Relaxed surfaces of Sr2CN2F2 (Cmce)

Miller indices refer to the conventional cell with roughly a = 11.6 Å, b = 6.0 Å, c = 6.0 Å. A slab's termination, or an adsorbate's site, needn't be the most stable one. Unless it was free, the lattice is the bulk crystal's, which may come from another functional.

A (100) slab (4 C, 8 F, 8 N and 8 Sr atoms), relaxed in r2SCAN+rVV10:
28
Lattice="5.7751 0 0 0 5.7797 0 0 0 27.7412" pbc="T T F"
C 2.888 0 8.071
N 3.754 0.877 8.096
N 2.021 4.903 8.096
Sr 0 0 9.339
Sr 2.888 2.89 9.366
F 1.398 1.457 10.657
F 4.378 4.323 10.657
F 4.347 1.495 10.893
F 1.428 4.284 10.893
Sr 2.888 0 12.139
Sr 0 2.89 12.245
N 2.027 2.011 13.794
C 2.888 2.89 13.791
N 3.749 3.769 13.794
N 4.914 0.879 13.948
N 0.861 4.9 13.948
C 0 0 13.95
Sr 2.888 0 15.497
Sr 0 2.89 15.602
F 1.46 1.395 16.848
F 4.316 4.385 16.848
F 4.285 1.433 17.084
F 1.49 4.347 17.084
Sr 0 0 18.375
Sr 2.888 2.89 18.402
N 0.867 2.013 19.645
N 4.908 3.767 19.645
C 0 2.89 19.67

A (310) slab (8 C, 16 F, 16 N and 16 Sr atoms), relaxed in r2SCAN+rVV10:
56
Lattice="5.7751 0 0 0 10.6412 0 0 0 28.1379" pbc="T T F"
N 3.663 10.585 7.826
Sr 3.028 2.35 8.061
F 1.591 4.243 8.243
F 4.362 4.324 8.168
C 2.885 9.733 8.257
Sr 2.9 6.261 8.648
N 2.109 8.889 8.721
N 4.837 7.825 9.535
Sr 5.712 10.273 9.487
F 1.406 1.729 9.706
F 4.369 1.939 9.935
C 5.769 7.153 9.954
Sr 0.051 3.883 10.12
N 0.92 6.465 10.395
N 3.756 5.489 11.054
Sr 2.854 8.175 11.295
C 2.885 4.763 11.531
F 4.317 10.163 11.522
F 1.389 10.114 11.569
Sr 2.851 1.46 11.845
N 2.006 4.043 12.003
N 4.889 3.172 12.744
Sr 5.751 5.77 12.911
C 5.754 2.46 13.248
F 4.312 7.807 13.24
F 1.407 7.747 13.271
Sr 5.751 9.788 13.55
N 0.849 1.747 13.754
N 3.736 0.794 14.384
Sr 2.864 3.394 14.587
C 2.867 0.08 14.89
F 1.425 5.375 14.897
F 4.294 5.435 14.867
Sr 2.863 7.412 15.227
N 2.001 10.01 15.394
N 4.894 9.139 16.135
Sr 5.738 1.081 16.293
F 1.429 3.019 16.615
F 4.277 3.068 16.568
C 5.772 8.419 16.607
Sr 5.742 5.007 16.843
N 0.869 7.693 17.083
N 3.807 6.717 17.742
Sr 2.939 9.299 18.018
F 1.482 0.602 18.203
C 2.881 6.029 18.184
F 4.293 0.812 18.432
N 1.949 5.358 18.603
Sr 2.824 2.909 18.651
N 4.997 4.294 19.417
Sr 0.012 6.922 19.49
C 5.773 3.449 19.881
F 4.478 8.939 19.895
F 1.475 8.859 19.97
Sr 0.14 0.19 20.077
N 0.776 2.597 20.312
